Relaxed surfaces of Lu2MgS4 (Fd-3m)

Miller indices refer to the conventional cell with roughly a = 11.0 Å. A slab's termination, or an adsorbate's site, needn't be the most stable one. Unless it was free, the lattice is the bulk crystal's, which may come from another functional.

A (100) slab (16 Lu, 8 Mg and 32 S atoms), relaxed in r2SCAN with the first 26 atoms held:
56
Lattice="7.7425 0 0 0 15.485 0 0 0 26.1895" pbc="T T F"
Lu 0 0 11.726
S 1.848 1.936 11.664
S 5.895 1.936 11.664
Lu 0 3.871 11.726
Lu 0 7.742 11.726
S 1.848 9.678 11.664
S 5.895 9.678 11.664
Lu 0 11.614 11.726
S 1.848 5.807 11.788
S 5.895 5.807 11.788
S 1.848 13.549 11.788
S 5.895 13.549 11.788
Mg 3.871 1.936 13.095
Mg 3.871 9.678 13.095
S 0 3.959 14.401
S 0 7.654 14.401
S 0 11.702 14.401
S 0 15.397 14.401
S 3.871 3.959 14.526
Lu 1.936 5.807 14.463
Lu 5.807 5.807 14.463
S 3.871 7.654 14.526
S 3.871 11.702 14.526
Lu 1.936 13.549 14.463
Lu 5.807 13.549 14.463
S 3.871 15.397 14.526
S 3.858 0.193 8.839
S 3.646 3.909 8.8
S 3.638 7.691 8.802
S 3.854 11.412 8.841
S 0 3.845 9.04
Mg 1.511 5.808 8.991
S 7.737 7.762 9.033
S 7.643 0.282 9.067
Lu 1.924 1.885 9.117
Lu 5.689 1.986 9.124
Lu 5.688 9.62 9.123
Lu 1.919 9.721 9.115
S 7.64 11.321 9.059
Mg 4.137 5.8 10.236
Mg 3.885 13.546 10.158
Mg 7.74 9.699 16.005
Mg 7.739 0.111 16.879
Mg 7.739 3.736 16.886
Lu 3.866 0.101 17.053
Lu 3.866 3.768 17.057
S 2.025 5.653 17.141
S 5.701 5.653 17.149
Lu 3.867 7.794 17.08
Lu 3.867 11.573 17.077
S 2.029 13.708 17.16
S 5.702 13.707 17.162
S 2.096 9.678 17.34
S 5.638 9.678 17.336
S 1.894 1.94 17.413
S 5.839 1.941 17.408

A (310) slab (24 Lu, 12 Mg and 48 S atoms), relaxed in r2SCAN:
84
Lattice="10.9495 0 0 0 17.3127 0 0 0 25.7064" pbc="T T F"
S 3.054 5.52 7.518
S 7.798 5.065 7.566
Lu 5.563 5.798 8.181
S 0.091 16.418 8.26
S 5.328 8.339 8.603
S 5.091 16.5 8.57
S 0.096 7.898 8.68
Lu 2.651 7.802 8.766
Lu 2.448 16.647 8.805
Mg 1.957 3.953 8.957
S 8.084 1.661 9.337
S 8.207 10.516 9.304
S 2.835 1.779 9.513
S 2.561 10.359 9.493
Lu 5.56 1.536 9.573
Lu 10.808 10.337 9.629
Mg 4.976 10.65 9.637
Lu 8.234 4.154 9.887
Mg 9.676 17.238 10.013
S 5.492 4.213 10.205
S 10.844 12.852 10.181
S 10.912 4.336 10.27
Mg 7.098 8.634 10.34
S 5.569 12.92 10.311
Lu 8.29 12.863 10.428
S 8.104 15.436 11.028
Lu 5.418 15.502 10.975
S 8.265 6.702 11.093
Lu 10.896 6.865 11.062
S 2.641 6.983 11.206
S 2.723 15.62 11.153
S 5.365 0.713 11.988
Mg 4.111 5.142 11.989
S 0.003 9.379 12.021
S 5.375 9.648 11.998
Mg 1.275 13.772 11.956
S 0.026 0.829 12.108
Lu 2.688 0.787 12.121
Lu 2.654 9.612 12.102
S 8.225 3.521 12.695
Lu 10.853 3.344 12.772
S 2.615 3.383 12.796
Lu 5.378 12.237 12.934
S 8.089 12.198 12.91
S 2.75 12.06 13.012
Lu 8.129 5.97 13.604
S 5.5 14.752 13.599
Lu 8.163 14.795 13.586
S 10.85 5.933 13.708
S 5.478 6.202 13.685
Mg 9.586 10.44 13.717
S 10.84 14.869 13.719
Mg 6.75 1.809 13.75
S 8.116 8.599 14.5
Lu 5.421 8.716 14.645
S 2.79 8.879 14.613
S 8.197 17.274 14.554
S 2.63 0.145 14.678
Lu 10.892 0.079 14.732
Lu 2.815 2.719 15.278
S 0.095 2.661 15.396
Mg 1.623 6.948 15.367
S 5.438 11.245 15.436
S 5.369 2.729 15.525
S 0.017 11.368 15.501
Mg 4.201 15.656 15.693
Lu 2.759 11.428 15.819
Mg 10.451 4.932 16.07
Lu 5.333 5.244 16.077
Lu 0.085 14.046 16.133
S 8.036 5.222 16.213
S 8.309 13.803 16.193
S 2.732 5.066 16.403
S 2.609 13.921 16.369
Mg 7.432 11.629 16.749
Lu 8.126 7.779 16.941
Lu 7.923 16.247 16.902
S 5.57 7.683 17.027
S 10.803 7.242 17.104
S 10.565 16.394 17.136
S 5.566 16.476 17.446
Lu 0.088 9.783 17.526
S 2.323 10.516 18.14
S 8.529 10.062 18.189

A (100) slab (8 Lu, 4 Mg and 16 S atoms), relaxed in r2SCAN with the first 14 atoms held:
28
Lattice="7.7425 0 0 0 7.7425 0 0 0 24.8831" pbc="T T F"
Mg 1.936 3.871 10.357
Lu 0 0 11.726
Lu 3.871 0 11.726
S 5.807 1.848 11.664
S 5.807 5.895 11.664
S 1.936 1.848 11.788
S 1.936 5.895 11.788
Mg 5.807 3.871 13.095
S 0.088 0 14.401
S 3.783 0 14.401
Lu 1.936 1.936 14.463
S 0.088 3.871 14.526
S 3.783 3.871 14.526
Lu 1.936 5.807 14.463
S 3.935 3.871 8.835
S 7.679 3.871 8.835
S 4.179 0 8.877
S 7.435 0 8.877
Mg 1.936 0 9.216
Lu 5.807 2.117 9.162
Lu 5.807 5.625 9.162
Mg 5.807 0 16.183
S 1.936 2.081 17.021
S 1.936 5.662 17.021
Lu 3.897 3.871 17.104
Lu 7.717 3.871 17.104
S 5.807 2.098 17.349
S 5.807 5.644 17.349

A (311) slab (16 Lu, 8 Mg and 32 S atoms), relaxed in r2SCAN with the first 22 atoms held:
56
Lattice="7.7425 0 0 -3.8712 12.8395 0 0 0 28.4456" pbc="T T F"
Lu 0 5.836 11.803
Lu 3.871 5.836 11.803
Lu 1.936 12.256 11.803
Mg -1.936 9.921 12.216
S 1.936 7.534 12.535
S -1.936 7.481 12.647
S -0.088 1.141 12.685
S 3.959 1.141 12.685
Lu 5.807 2.918 13.454
S -0.088 4.695 14.223
S 3.959 4.695 14.223
S 1.936 11.195 14.26
S -1.936 11.142 14.373
Mg 1.936 8.754 14.692
Lu 0 0 15.104
Lu 3.871 0 15.104
Lu -1.936 6.42 15.104
Mg 1.936 4.085 15.517
S 5.807 1.698 15.836
S 1.936 1.645 15.949
S -0.088 8.144 15.986
S 3.959 8.144 15.986
S 0.12 3.678 7.387
S -1.941 10.157 7.528
S 1.913 10.105 7.835
Lu 1.62 5.168 8.588
Mg -2.058 8.069 8.62
Lu -0.078 11.622 8.646
Lu 3.918 11.604 8.626
S 1.901 0.541 9.171
Mg 6.75 2.738 9.222
S 3.681 6.839 9.215
S 5.815 0.486 9.297
S 0.016 7.013 9.354
Lu 1.937 8.754 10.066
S 1.896 4.133 10.905
S 0.087 10.483 10.948
S 3.792 10.456 10.935
S 5.813 4.143 11.031
Mg 1.969 1.599 11.353
Lu -1.992 9.865 16.856
S -0.138 11.706 17.502
S 1.976 5.342 17.6
S 5.897 5.351 17.555
S 3.972 11.759 17.552
Mg 6 2.917 18.146
Lu 0.063 7.13 18.334
Mg 1.913 10.689 18.259
Lu 1.951 0.717 18.357
Lu 3.915 6.991 18.682
S -1.853 8.668 19.122
S 3.984 2.032 19.236
S 1.929 8.618 19.301
S 0.285 2.35 19.441
Lu 2.379 3.915 19.717
S 3.601 5.716 20.83

A (210) slab (20 Lu, 10 Mg and 40 S atoms), relaxed in r2SCAN with the first 22 atoms held:
70
Lattice="10.9495 0 0 -5.4748 12.242 0 0 0 27.5933" pbc="T T F"
Mg 1.369 10.406 11.933
S -0.062 2.421 12.461
Lu 8.212 2.448 12.545
Lu 5.475 8.569 12.545
S -2.8 8.653 12.517
S 5.537 2.476 12.628
S 2.8 8.486 12.572
Mg -1.369 6.733 13.157
S 2.8 4.98 13.741
S 5.537 10.99 13.685
S 8.15 4.813 13.797
Lu 5.475 4.897 13.769
Lu -2.737 11.018 13.769
S -0.062 11.046 13.852
Mg 1.369 3.06 14.381
S 5.413 7.317 14.91
S 2.8 1.141 15.021
Lu 5.475 1.224 14.993
S 8.15 1.308 14.965
Lu 2.737 7.345 14.993
S 0.062 7.373 15.077
Mg 4.106 11.63 15.605
S -2.446 10.838 7.517
S 2.416 11.251 7.483
Lu -0.129 11.499 8.006
S -2.508 7.384 8.714
Mg 3.444 9.503 8.744
S 5.621 1.592 8.822
S 2.457 7.327 8.82
Lu 8.209 1.139 8.994
S -0.147 1.243 8.964
Lu -0.035 7.58 9.296
Lu -2.866 9.841 9.776
S 2.658 3.791 9.997
S 8.395 3.596 10.085
Mg 7.397 5.77 10.067
S 5.442 9.793 10.128
S -0.143 9.96 10.117
Lu 0.14 3.471 10.183
Mg 4.04 1.907 10.658
Lu 2.771 6.065 11.194
S 8.282 0.052 11.328
S 0.053 5.998 11.267
S -2.801 12.127 11.312
Lu -5.432 12.222 11.274
S 5.43 6.138 11.403
Lu 8.276 3.675 16.139
S 5.553 3.602 16.237
S -0.03 3.857 16.223
S 2.692 9.733 16.196
Lu -0.03 9.784 16.315
S -2.703 9.896 16.261
Mg 6.645 8.068 17.003
Lu 2.578 0.098 17.343
S 5.312 0.013 17.404
S 8.195 6.071 17.396
S 2.634 6.17 17.409
S 0.016 0.101 17.53
Lu -0.055 6.252 17.597
Mg 3.99 4.361 18.247
Lu 0.107 2.553 18.43
Lu 2.971 8.502 18.428
Mg 5.922 2.101 18.508
S 8.364 2.414 18.482
S 0.326 8.605 18.642
S 2.673 2.309 18.707
S 5.369 8.355 18.978
Lu 8.026 4.723 19.543
S -0.35 4.785 19.808
S 5.601 3.992 20.005
